Relaxed structures: amorphous SiO2/HfO2 with an oxide layer of 50% Ge and 50% Sn

Each slab has the added oxide between SiO2 below and HfO2 above. Learned potentials melted, quenched and relaxed it. DFT then relaxed only its middle, for up to 12 steps.

A slab (Ge4Hf24O112Si24Sn4), relaxed in r2SCAN:
168
Lattice="10.5 0 0 0 10.5 0 0 0 30" pbc="T T F"
O 2.996 5.014 5.443
O 5.366 3.873 5.844
O 5.246 6.572 5.784
Si 4.455 5.193 6.146
O 0.257 4.085 6.408
O 7.318 8.254 6.379
Si 1.819 4.564 6.511
O 7.016 1.911 6.583
O 10.146 8.079 6.733
Si 5.887 7.631 6.869
O 3.101 0.407 6.965
O 2.465 3.141 7.032
Si 5.922 2.995 7.104
O 4.772 8.794 7.122
O 1.563 6.036 7.174
Si 8.675 8.676 7.216
O 8.685 10.321 7.265
Si 8.118 1.306 7.617
Si 0.922 7.451 7.613
O 2.119 8.527 7.551
Si 3.167 1.871 7.712
O 9.255 2.443 7.728
Si 3.418 9.474 7.697
O 4.248 5.209 7.804
O 4.739 2.2 7.861
Si 10.026 3.853 7.861
O 6.521 4.073 8.195
O 6.17 6.789 8.242
O 9.201 5.213 8.262
O 8.483 7.932 8.642
Si 5.619 5.339 8.714
O 7.323 1.287 9.032
O 0.644 3.569 9.015
O 0.328 7.123 9.107
O 2.486 1.594 9.168
Si 9.276 6.598 9.161
O 3.622 9.763 9.3
Si 2.672 0.266 10.14
O 5.337 5.349 10.264
Si 8.098 1.618 10.414
O 8.957 3.002 10.414
O 1.181 10.143 10.427
Si 0.071 3.309 10.52
O 8.748 6.452 10.682
O 9.159 0.424 10.764
O 0.741 2.03 11.208
Si 0.174 0.522 11.335
O 0.371 4.568 11.434
O 6.944 1.692 11.532
O 3.328 0.322 11.651
Si 5.514 5.347 11.851
Si 8.248 6.466 12.229
O 7.064 5.345 12.274
O 4.771 4.021 12.368
O 4.825 6.674 12.46
O 0.241 0.236 12.924
O 7.759 7.869 12.891
O 1.716 6.127 13.038
O 2.181 8.762 12.976
Si 3.254 9.96 13.027
Si 7.122 1.386 13.091
Ge 0.339 5.073 13.094
O 9.389 6.003 13.259
O 8.66 1.72 13.511
O 4.694 9.197 13.452
O 6.883 10.413 13.657
O 5.786 2.08 13.8
Si 4.678 3.374 13.828
Si 1.933 7.451 13.931
Ge 4.822 7.465 13.992
Si 9.777 0.689 14.149
O 3.171 2.888 14.111
O 3.301 0.436 14.318
O 0.254 3.925 14.367
O 3.305 7.22 14.784
Sn 7.954 8.441 14.802
O 0.697 7.662 14.912
O 9.347 9.851 14.903
Hf 5.336 0.168 15.015
O 5.166 4.391 14.981
O 6.061 7.372 15.198
O 10.453 1.544 15.383
Ge 2.947 1.98 15.646
O 7.715 3.198 15.683
Sn 9.642 3.421 15.935
O 6.763 9.596 16.018
O 4.698 1.824 16.126
O 8.686 7.3 16.267
O 4.319 9.509 16.387
O 2.16 3.295 16.527
O 2.184 0.654 16.621
Sn 6.018 3.599 16.576
Hf 0.363 7.099 16.775
O 9.696 5.13 16.957
O 1.922 5.921 17.003
Hf 0.166 0.462 17.297
Hf 5.819 8.297 17.332
O 1.378 8.953 17.462
O 6.307 5.415 17.552
Ge 3.019 9.696 17.588
O 9.553 2.263 17.672
Si 2.315 4.476 17.65
O 9.147 9.824 17.74
Hf 8.225 5.984 18.084
O 6.017 2.657 18.326
O 4 8.169 18.347
O 3.796 4.402 18.373
O 6.23 9.908 18.488
O 9.937 7.218 18.63
O 1.14 4.162 18.71
O 7.267 7.689 18.717
O 3.497 0.391 18.927
O 0.66 0.716 19.133
Hf 8.224 9.475 19.332
O 7.782 4.397 19.395
Sn 8.733 2.632 19.486
Hf 5.415 4.259 19.581
Hf 5.462 0.743 19.765
O 7.651 0.964 19.829
O 2.193 6.329 20.216
Hf 0.492 7.591 20.304
Hf 3.714 7.69 20.321
O 2.068 8.979 20.408
Hf 2.033 0.657 20.487
Hf 1.395 4.309 20.622
O 4.891 5.98 20.618
O 2.32 2.548 20.651
O 5.101 2.573 20.676
O 9.736 9.205 20.663
O 10.174 2.816 20.758
O 4.841 9.534 20.784
O 10.297 5.81 20.866
O 3.305 0.724 22.427
O 8.556 0.724 22.416
O 3.307 4.202 22.425
O 8.557 4.201 22.417
O 3.319 7.712 22.422
O 8.57 7.712 22.412
O 0.587 0.714 22.623
O 5.834 0.714 22.622
O 0.587 4.207 22.623
O 5.835 4.207 22.622
O 0.597 7.711 22.613
O 5.845 7.712 22.61
Hf 4.718 2.461 22.913
Hf 9.97 2.46 22.906
Hf 4.73 5.96 22.904
Hf 9.983 5.959 22.899
Hf 4.73 9.462 22.906
Hf 9.983 9.461 22.898
Hf 2.06 0.712 24.014
Hf 7.313 0.713 24.005
Hf 2.062 4.207 24.012
Hf 7.313 4.207 24.006
Hf 2.068 7.709 24.006
Hf 7.32 7.71 23.998
O 0.912 2.46 24.436
O 3.356 2.463 24.394
O 6.165 2.462 24.434
O 8.607 2.462 24.385
O 0.923 5.963 24.43
O 3.364 5.96 24.377
O 6.175 5.965 24.426
O 8.615 5.959 24.368
O 0.922 9.457 24.429
O 3.364 9.463 24.378
O 6.176 9.458 24.428
O 8.615 9.464 24.367

A slab (Ge4Hf24O112Si24Sn4), relaxed in r2SCAN:
168
Lattice="10.5 0 0 0 10.5 0 0 0 29" pbc="T T F"
O 10.183 8.895 5
O 0.717 1.18 5.223
O 10.373 3.712 5.349
O 9.416 6.224 5.271
O 7.665 4.291 5.621
O 4.187 0.811 5.718
Si 0.645 10.102 5.695
O 5.076 3.48 5.763
Si 9.2 7.764 5.766
O 7.568 8.087 5.82
O 2.51 2.918 5.9
Si 9.216 4.729 5.925
O 2.205 9.547 5.851
Si 0.905 2.618 6.026
O 4.89 8.663 6.173
Si 3.995 2.358 6.292
O 5.842 6.102 6.33
Si 6.223 4.49 6.369
Si 3.746 9.859 6.392
Si 6.169 7.696 6.629
O 10.27 10.38 7.029
O 9.73 7.758 7.301
O 0.59 2.769 7.646
O 9.373 4.705 7.555
O 4.166 2.169 7.912
O 6.368 3.982 7.897
Si 9.988 9.17 8.042
O 3.679 10.112 8.012
O 6.127 0.39 8.194
O 6.428 7.874 8.252
Si 10.389 3.931 8.568
Si 4.596 0.791 8.675
O 0.977 9.071 8.663
O 8.571 9.499 8.72
O 1.136 4.882 8.973
Si 7.463 0.094 9.218
O 8.382 1.399 9.421
Si 6.154 4.296 9.448
Si 7.063 7.231 9.621
O 6.875 5.673 9.689
O 8.677 7.316 9.843
O 9.604 3.536 9.898
O 4.638 4.433 9.982
O 2.139 7.109 10.009
Si 1.447 8.574 10.131
O 4.257 0.967 10.225
Si 1.494 5.658 10.327
O 6.904 3.229 10.387
Si 8.397 2.625 10.458
O 2.458 9.623 10.733
O 7.018 10.218 10.752
O 6.295 7.819 10.913
O 0.104 5.86 11.136
Si 9.645 7.159 11.11
O 0.128 8.448 11.091
O 2.452 4.812 11.285
Si 3.583 0.035 11.379
Si 4.027 4.537 11.472
Si 6.273 9.178 11.779
O 8.714 2.363 12.008
O 4.776 9.677 11.984
O 4.207 3.169 12.255
O 4.745 5.67 12.41
O 8.68 6.912 12.371
O 2.863 0.841 12.581
O 6.82 8.978 13.303
Ge 3.675 2.092 13.48
Si 8.767 2.92 13.527
O 8.05 4.427 13.713
O 3.975 7.943 13.733
Ge 8.901 5.968 13.791
O 10.311 3.115 13.936
Ge 4.016 6.235 13.889
O 5.197 1.431 13.968
O 2.452 5.552 14.098
O 9.218 8.85 14.074
O 1.423 8.858 14.222
O 7.827 1.945 14.397
O 2.524 2.74 14.639
Si 7.714 8.512 14.572
O 10.349 5.909 14.688
Sn 1.105 4.349 14.767
O 7.624 6.795 14.775
Si 6.319 1.969 15.029
Ge 0.022 9.411 15.059
O 0.231 0.653 15.161
Sn 3.124 8.956 15.173
O 5.918 3.489 15.421
O 4.832 5.959 15.457
O 3.163 0.347 15.898
Hf 6.774 5.13 15.98
O 7.543 9.013 16.066
O 6.23 0.971 16.247
Hf 1.542 1.533 16.234
O 4.793 8.645 16.371
O 1.114 3.586 16.646
O 10.299 8.876 16.726
O 2.417 7.893 16.807
O 8.258 4.329 16.895
Hf 4.258 6.884 17.246
Hf 4.974 10.488 17.382
O 6.147 5.915 17.777
O 1.002 0.674 17.924
Hf 8.386 9.364 17.885
O 8.861 0.722 18.074
O 2.936 5.57 18.18
Sn 1.408 9.126 18.173
O 10.242 5.604 18.543
O 6.502 9.9 18.549
O 3.221 9.976 18.527
O 4.873 1.552 18.619
Sn 1.337 4.248 18.64
Hf 8.62 4.034 18.81
O 2.508 2.783 19.146
O 4.652 7.54 19.144
O 10.237 2.945 19.231
O 8.073 7.681 19.228
O 10.089 9.075 19.185
O 7.295 2.829 19.487
O 1.528 7.684 19.618
Hf 10.083 0.91 19.677
Hf 6.426 6.556 19.801
Hf 6.556 1.038 19.88
Hf 3.172 1.075 19.851
Hf 9.993 7.039 19.905
Hf 3.111 6.446 20.049
O 8.213 5.412 20.304
O 1.365 0.206 20.442
O 8.338 0.174 20.493
O 1.458 5.244 20.453
O 4.873 5.391 20.474
O 4.853 0.156 20.591
O 3.082 1.329 22.074
O 6.582 1.327 22.075
O 10.088 1.331 22.076
O 3.081 6.579 22.073
O 6.585 6.575 22.071
O 10.092 6.581 22.074
O 6.581 4.049 22.268
O 3.079 4.051 22.271
O 10.082 4.052 22.268
O 3.083 9.302 22.274
O 6.582 9.299 22.268
O 10.084 9.302 22.273
Hf 1.331 5.168 22.557
Hf 4.83 5.163 22.553
Hf 8.331 5.164 22.555
Hf 1.333 10.417 22.561
Hf 4.832 10.415 22.559
Hf 8.332 10.413 22.56
Hf 3.078 2.579 23.66
Hf 6.579 2.577 23.659
Hf 10.082 2.581 23.66
Hf 3.083 7.827 23.66
Hf 6.582 7.825 23.657
Hf 10.085 7.83 23.662
O 1.332 1.287 24.033
O 4.83 1.282 24.033
O 8.328 1.282 24.031
O 1.332 6.535 24.033
O 4.833 6.53 24.026
O 8.333 6.532 24.026
O 1.328 3.729 24.086
O 4.83 3.723 24.081
O 8.33 3.725 24.082
O 1.334 8.977 24.09
O 4.834 8.972 24.085
O 8.33 8.974 24.085

A slab (Ge4Hf24O112Si24Sn4), relaxed in r2SCAN:
168
Lattice="10.5 0 0 0 10.5 0 0 0 29" pbc="T T F"
O 1.71 0.561 5.112
O 2.025 3.406 5.239
O 2.77 6.049 5.502
O 9.518 6.581 5.492
O 8.828 3.955 5.551
O 4.935 7.755 5.615
O 2.35 8.626 5.62
O 10.242 9.147 5.586
Si 1.447 2 5.833
O 10.325 1.927 5.956
Si 1.227 9.735 5.955
O 7.623 1.511 6.061
Si 3.375 7.465 6.07
Si 2.111 4.739 6.216
O 7.717 8.217 6.166
Si 8.882 2.516 6.328
Si 9.522 5.212 6.334
Si 9.323 7.994 6.274
Si 6.15 8.318 6.586
O 0.576 4.932 6.714
O 5.924 9.937 6.679
Si 6.875 0.625 7.227
O 2.175 1.933 7.29
O 3.033 4.495 7.511
O 1.116 10.161 7.545
O 8.635 5.38 7.702
O 3.365 7.484 7.696
O 9.944 7.774 7.78
O 8.842 2.826 7.925
O 5.944 7.46 7.966
O 8.086 10.448 8.072
O 5.98 1.523 8.219
Si 1.67 0.915 8.443
Si 8.258 4.146 8.677
Si 4.543 7.228 8.785
O 6.67 3.954 8.9
Si 3.39 4.41 9.065
O 2.94 0.358 9.296
Si 5.781 2.682 9.314
O 4.237 3.071 9.303
O 4.291 5.725 9.343
O 0.79 1.843 9.409
Si 10.207 8.096 9.372
Si 8.592 10.47 9.641
O 10.027 9.702 9.651
O 1.204 7.655 9.895
O 2.106 4.107 10.046
O 3.986 8.197 9.978
O 8.885 4.08 10.17
O 9.015 7.406 10.267
O 8.75 1.414 10.353
O 7.545 9.573 10.497
Si 1.441 2.734 10.624
O 6.118 2.222 10.827
Si 2.528 8.038 10.797
Si 3.071 0.309 10.914
Si 9.136 2.792 11.128
O 6.431 7.23 11.108
Si 7.793 8.088 11.144
O 2.412 1.704 11.431
O 2.257 9.519 11.424
O 4.571 0.255 11.522
O 0.183 2.933 11.596
O 4.935 4.937 11.755
O 2.953 7.019 11.97
Si 5.448 1.479 12.103
Sn 4.922 6.849 12.361
O 8.435 2.868 12.56
O 8.26 8.342 12.678
Ge 4.02 4.085 12.93
O 4.497 2.422 13.033
O 2.259 3.888 12.965
O 6.631 1.114 13.137
Si 7.579 2.294 13.769
O 5.265 8.05 13.825
O 4.214 5.239 14.223
Ge 8.957 7.9 14.179
O 0.115 8.546 14.197
O 6.758 3.572 14.338
O 9.284 6.195 14.343
Sn 1.549 2.786 14.385
O 10.319 3.508 14.762
O 8.294 1.538 15.028
O 6.675 6.186 15.207
O 1.585 6.143 15.456
Ge 0.967 7.813 15.526
O 8.082 8.641 15.541
O 1.933 1.263 15.595
Si 6.756 4.647 15.569
Hf 5.869 8.018 15.714
Hf 10.1 5.161 15.778
O 5.64 10.047 15.917
Hf 3.549 5.474 16.089
O 2.215 3.728 16.157
Sn 7.039 0.761 16.306
O 2.036 8.907 16.252
O 5.402 4.233 16.428
O 8.211 4.387 16.353
O 4.25 7.202 16.522
O 10.178 7.3 16.712
Ge 2.122 2.21 17.118
O 6.887 2.241 17.722
O 6.963 7.588 17.748
Hf 8.768 8.464 17.655
O 10.278 4.804 17.874
O 7.838 10.324 17.854
O 3.576 2.196 18.11
O 3.637 4.963 18.08
O 0.818 1.91 18.221
Sn 1.929 9.068 18.209
O 10.497 9.643 18.235
O 3.619 9.979 18.181
Hf 8.592 3.733 18.373
Hf 5.199 3.625 18.451
O 6.939 4.817 18.58
O 1.801 7.296 19.105
O 8.962 7.286 19.336
O 8.855 2.061 19.476
Hf 6.884 6.584 19.54
Hf 3.878 0.716 19.649
Hf 10.405 0.679 19.604
Hf 7.124 0.822 19.607
Hf 0.109 5.948 19.584
Hf 3.531 6.149 19.691
O 5.1 7.341 19.705
O 5.453 2.093 19.786
O 9.016 4.736 20.108
O 5.495 10.118 20.114
O 1.831 10.338 20.063
O 5.078 4.766 20.158
O 1.776 4.95 20.168
O 8.75 10.106 20.186
O 0.061 0.795 21.755
O 3.567 0.791 21.761
O 7.068 0.798 21.766
O 0.066 6.041 21.751
O 3.576 6.039 21.756
O 7.083 6.046 21.76
O 0.069 8.767 21.945
O 3.575 8.764 21.948
O 0.071 3.513 21.953
O 3.573 3.512 21.957
O 7.072 3.519 21.963
O 7.073 8.768 21.956
Hf 1.822 4.625 22.238
Hf 5.323 4.63 22.245
Hf 8.825 4.634 22.242
Hf 1.82 9.879 22.234
Hf 5.323 9.883 22.247
Hf 8.82 9.886 22.24
Hf 0.068 2.042 23.345
Hf 3.568 2.041 23.349
Hf 0.073 7.295 23.335
Hf 3.574 7.293 23.339
Hf 7.078 7.296 23.345
Hf 7.07 2.048 23.353
O 1.813 0.745 23.709
O 5.316 0.748 23.722
O 8.821 0.753 23.718
O 1.822 5.998 23.704
O 5.328 5.999 23.715
O 8.832 6.002 23.717
O 1.82 3.189 23.772
O 5.317 3.191 23.777
O 8.822 3.196 23.773
O 1.823 8.44 23.759
O 5.323 8.44 23.769
O 8.825 8.446 23.767

A slab (Ge4Hf24O112Si24Sn4), relaxed in r2SCAN:
168
Lattice="10.5 0 0 0 10.5 0 0 0 29" pbc="T T F"
O 8.546 9.016 5.007
O 9.991 1.163 5.204
O 8.214 6.169 5.237
O 1.482 3.083 5.632
O 9.409 3.753 5.649
O 6.736 4.058 5.833
Si 7.879 7.685 5.77
Si 9.007 10.452 5.758
O 2.165 5.665 5.916
O 6.249 7.796 5.926
O 7.59 0.715 5.975
Si 10.462 2.546 5.993
Si 8.198 4.75 6.08
O 3.49 7.952 6.219
O 4.088 3.887 6.253
Si 2.477 4.132 6.4
O 5.176 10.099 6.442
Si 4.969 8.501 6.664
Si 2.273 7.023 6.814
Si 5.566 3.624 6.881
O 0.841 7.789 6.863
Si 6.334 0.602 6.994
O 9.816 9.944 7.083
O 5.664 2.043 7.194
O 8.616 7.689 7.208
O 10.492 2.224 7.576
Si 10.016 8.405 7.584
O 8.33 4.993 7.696
O 2.137 4.033 7.985
O 5.89 4.426 8.28
O 2.608 6.528 8.339
O 4.992 8.235 8.252
O 6.987 0.029 8.359
Si 10.445 1.547 9.035
Si 7.31 4.896 8.96
Si 2.3 5.183 9.131
O 10.421 8.312 9.118
O 0.829 0.208 9.283
O 4.314 0.249 9.434
O 8.883 1.4 9.408
O 2.645 8.827 9.525
Si 4.255 9.102 9.474
Si 7.569 0.535 9.765
Si 1.099 9.207 9.807
O 7.22 6.229 9.896
O 7.854 3.738 10.013
O 0.922 5.154 10
O 0.628 2.545 10.077
O 3.491 5.037 10.216
O 6.354 1.267 10.597
Si 4.713 1.166 10.746
O 4.23 2.707 10.77
O 5.086 8.688 10.79
O 8.099 9.957 10.841
Si 0.696 3.86 10.971
O 0.775 8.841 11.335
Si 3.528 3.986 11.451
Si 7.581 6.434 11.486
Si 8.289 3.649 11.6
O 9.043 7.165 11.593
O 9.86 4.005 11.818
O 1.995 3.707 11.929
O 4.093 0.526 12.068
O 7.567 4.975 12.205
Si 10.116 8.179 12.219
O 6.52 7.286 12.341
Si 5.548 8.577 12.342
O 8.071 2.256 12.44
Sn 7.961 0.29 12.665
O 4.24 4.634 12.744
O 9.422 9.445 13.033
O 6.342 9.821 13.089
O 4.249 8.441 13.293
O 0.413 7.532 13.48
O 1.559 10.308 13.609
Sn 3.488 10.2 13.774
O 6.133 4.039 14.342
Si 4.674 4.699 14.295
O 9.076 5.254 14.737
Hf 0.114 9.749 14.78
O 8.735 0.285 14.91
O 4.294 0.995 15.02
O 4.528 6.154 15.009
Sn 10.48 6.475 15.096
O 3.693 3.728 15.261
O 1.851 5.969 15.523
Sn 7.555 4.333 15.627
O 2.974 9.002 15.648
O 8.603 2.736 16.004
O 10.309 8.196 16
O 1.04 0.397 16.236
O 0.801 3.524 16.213
Ge 2.343 4.336 16.302
Ge 8.223 1.096 16.386
Hf 3.548 7.176 16.358
O 6.99 5.891 16.624
Hf 4.554 1.956 16.663
O 6.16 3.189 16.94
O 6.682 0.514 17.072
Ge 2.299 9.968 17.106
O 2.877 2.912 17.515
O 3.164 5.454 17.528
O 3.975 0.065 17.58
O 5.081 7.723 17.72
O 9.335 0.941 17.767
Hf 0.771 2.3 17.847
O 2.097 8.313 17.863
O 7.623 8.111 18.327
Hf 6.538 6.342 18.4
Hf 6.006 9.507 18.361
O 1.753 0.657 18.526
O 8.119 4.512 18.675
O 0.973 4.312 18.777
O 4.902 2.015 18.897
Hf 6.42 3.258 18.924
O 5.23 4.878 19.226
Hf 3.042 4.481 19.423
O 10.067 6.682 19.63
Hf 3.478 0.749 19.731
O 10.156 2.476 19.658
Hf 1.307 7.973 19.666
O 10.072 9.226 19.697
Hf 9.114 0.734 19.805
Hf 9.739 4.587 19.787
Ge 8.685 7.998 19.878
O 5.012 9.929 19.885
O 7.585 2.182 20.135
O 2.597 2.655 20.224
O 2.284 6.205 20.182
O 7.573 6.518 20.24
O 7.662 9.694 20.164
O 2.296 9.562 20.306
O 3.643 0.896 21.85
O 3.643 7.899 21.85
O 8.895 0.898 21.858
O 3.641 4.4 21.852
O 8.892 4.401 21.858
O 8.894 7.897 21.857
O 1.115 0.903 22.049
O 6.367 0.905 22.049
O 1.113 4.403 22.047
O 6.366 4.404 22.05
O 1.116 7.902 22.049
O 6.368 7.904 22.051
Hf 2.229 2.654 22.334
Hf 7.481 2.654 22.341
Hf 2.23 6.153 22.335
Hf 7.482 6.154 22.343
Hf 2.231 9.653 22.335
Hf 7.483 9.654 22.342
Hf 4.894 0.902 23.435
Hf 10.147 0.902 23.442
Hf 4.894 4.402 23.436
Hf 10.147 4.402 23.441
Hf 4.894 7.903 23.436
Hf 10.147 7.902 23.441
O 3.599 2.651 23.805
O 8.851 2.654 23.814
O 3.601 6.154 23.806
O 8.852 6.154 23.817
O 8.853 9.65 23.816
O 3.601 9.65 23.808
O 0.792 2.654 23.863
O 6.04 2.653 23.863
O 0.794 6.152 23.861
O 6.041 6.152 23.864
O 0.793 9.654 23.861
O 6.041 9.655 23.863

A slab (Ge4Hf24O112Si24Sn4), relaxed in r2SCAN:
168
Lattice="10.5 0 0 0 10.5 0 0 0 29" pbc="T T F"
O 1.194 2.421 5.047
O 9.444 0.815 5.406
O 1.853 4.984 5.429
O 3.773 2.955 5.472
O 1.628 7.661 5.524
O 5.391 8.342 5.68
O 7.312 9.922 5.705
O 5.031 0.62 5.82
Si 2.246 3.444 5.764
O 3.962 6.274 5.75
O 1.341 10.381 5.825
Si 0.433 1.247 5.868
O 9.752 8.802 5.995
Si 2.404 6.354 6.119
O 6.418 5.698 6.251
Si 0.856 8.887 6.263
Si 5.823 9.786 6.294
Si 8.786 10.09 6.258
Si 4.861 2.137 6.379
O 6.269 3.005 6.391
Si 5.295 6.881 6.394
Si 6.443 4.4 7.243
O 0.125 1.775 7.372
O 2.088 3.343 7.363
O 2.34 6.485 7.748
O 4.353 1.982 7.93
O 1.108 8.76 7.86
O 5.719 9.681 7.923
O 8.699 10.322 7.873
O 5.27 7.155 7.996
O 5.158 4.375 8.239
O 7.704 4.504 8.274
Si 0.986 2.712 8.352
Si 1.553 7.498 8.762
Si 5.941 8.342 8.851
O 0.121 3.906 8.999
Si 4.678 3.045 9.108
O 0.213 6.695 9.092
O 7.513 8.345 9.208
Si 8.39 9.732 9.331
O 1.133 1.798 9.761
Si 0.01 5.271 9.797
O 3.364 3.514 9.941
Si 7.839 4.462 9.891
O 2.498 7.905 10.026
O 9.801 9.331 10
O 5.721 2.286 10.124
O 7.58 0.348 10.195
O 8.187 2.93 10.23
O 5.087 8.503 10.204
O 9.026 5.404 10.397
O 6.577 5.047 10.695
Si 7.16 1.809 10.775
O 4.21 6.102 10.873
Si 3.867 7.689 10.876
O 1.051 5.134 10.991
Si 0.927 1.58 11.384
Si 10.23 9.21 11.551
Ge 3.149 3.611 11.682
Si 5.394 5.36 11.721
O 0.688 0.009 11.806
O 0.515 7.874 11.972
O 2.336 2.105 12.066
O 10.213 2.345 12.192
O 4.799 3.939 12.239
O 8.771 9.121 12.28
O 7.299 1.833 12.403
O 3.916 8.128 12.46
Hf 0.663 6.077 12.68
O 2.469 4.811 12.811
O 5.835 6.391 12.909
O 9.364 5.789 13.437
O 6.317 8.977 13.402
Si 5.168 7.804 13.479
Sn 8.883 1.963 13.623
Si 7.917 9.214 13.639
O 8.513 0.096 14.298
O 1.657 6.574 14.415
Hf 2.574 4.527 14.808
O 8.338 8.128 14.767
Ge 8.774 6.429 14.939
O 3.072 2.454 15.017
O 0.738 3.988 15.008
O 4.769 7.408 15.032
O 3.477 9.661 14.983
O 4.647 4.293 15.211
O 0.503 8.962 15.175
O 0.399 1.113 15.338
Sn 2.301 0.642 15.439
O 8.815 2.737 15.429
Si 0.887 7.462 15.587
O 7.455 5.652 15.703
O 10.109 6.572 16.052
Hf 5.58 5.725 16.182
Hf 9.658 10.129 16.305
O 5.201 1.395 16.351
Sn 0.09 2.962 16.548
Hf 3.682 8.6 16.676
O 7.715 10.155 16.678
Hf 4.052 2.953 16.824
O 2.839 4.9 16.784
O 1.984 7.413 16.791
Ge 6.281 0.357 17.232
O 1.997 2.357 17.301
O 2.41 10.243 17.292
O 5.002 6.994 17.607
O 5.481 4.225 17.661
O 10.094 8.886 17.728
O 5.209 9.495 17.708
O 10.111 1.283 17.827
O 0.295 4.619 17.975
Hf 2.055 5.981 18.372
O 6.706 1.304 18.638
Hf 1.845 1.06 18.89
O 3.824 1.632 18.983
O 3.153 7.911 18.984
O 3.301 4.879 19.383
Hf 4.995 8.188 19.434
O 8.816 6.792 19.506
Hf 5.179 4.764 19.583
Hf 9.699 5.043 19.631
Sn 9.727 8.591 19.632
O 8.639 3.344 19.668
Ge 5.343 1.282 19.809
Hf 9.342 1.5 19.762
O 8.572 10.147 19.938
O 0.793 2.466 19.972
O 0.878 6.326 20.012
O 0.855 10.085 20.016
O 5.976 6.521 20.086
O 5.846 2.97 20.207
O 5.597 10.04 20.181
O 4.85 1.248 21.73
O 10.1 1.249 21.729
O 4.849 4.75 21.729
O 10.099 4.751 21.728
O 4.849 8.248 21.728
O 10.099 8.251 21.727
O 2.128 1.242 21.925
O 7.378 1.243 21.926
O 2.128 4.74 21.924
O 7.378 4.741 21.927
O 2.127 8.242 21.924
O 7.377 8.242 21.924
Hf 1.015 2.992 22.213
Hf 6.265 2.993 22.214
Hf 1.015 6.492 22.211
Hf 6.265 6.492 22.213
Hf 1.014 9.992 22.213
Hf 6.264 9.991 22.212
Hf 3.6 1.241 23.315
Hf 8.851 1.242 23.314
Hf 3.6 4.741 23.314
Hf 8.851 4.742 23.313
Hf 3.601 8.24 23.313
Hf 8.851 8.242 23.313
O 2.455 2.99 23.739
O 4.895 2.996 23.686
O 7.705 2.992 23.741
O 10.146 2.997 23.683
O 2.455 6.49 23.737
O 4.896 6.496 23.686
O 7.706 6.492 23.738
O 10.146 6.497 23.684
O 2.455 9.991 23.739
O 4.896 9.993 23.685
O 7.706 9.992 23.737
O 10.146 9.997 23.686
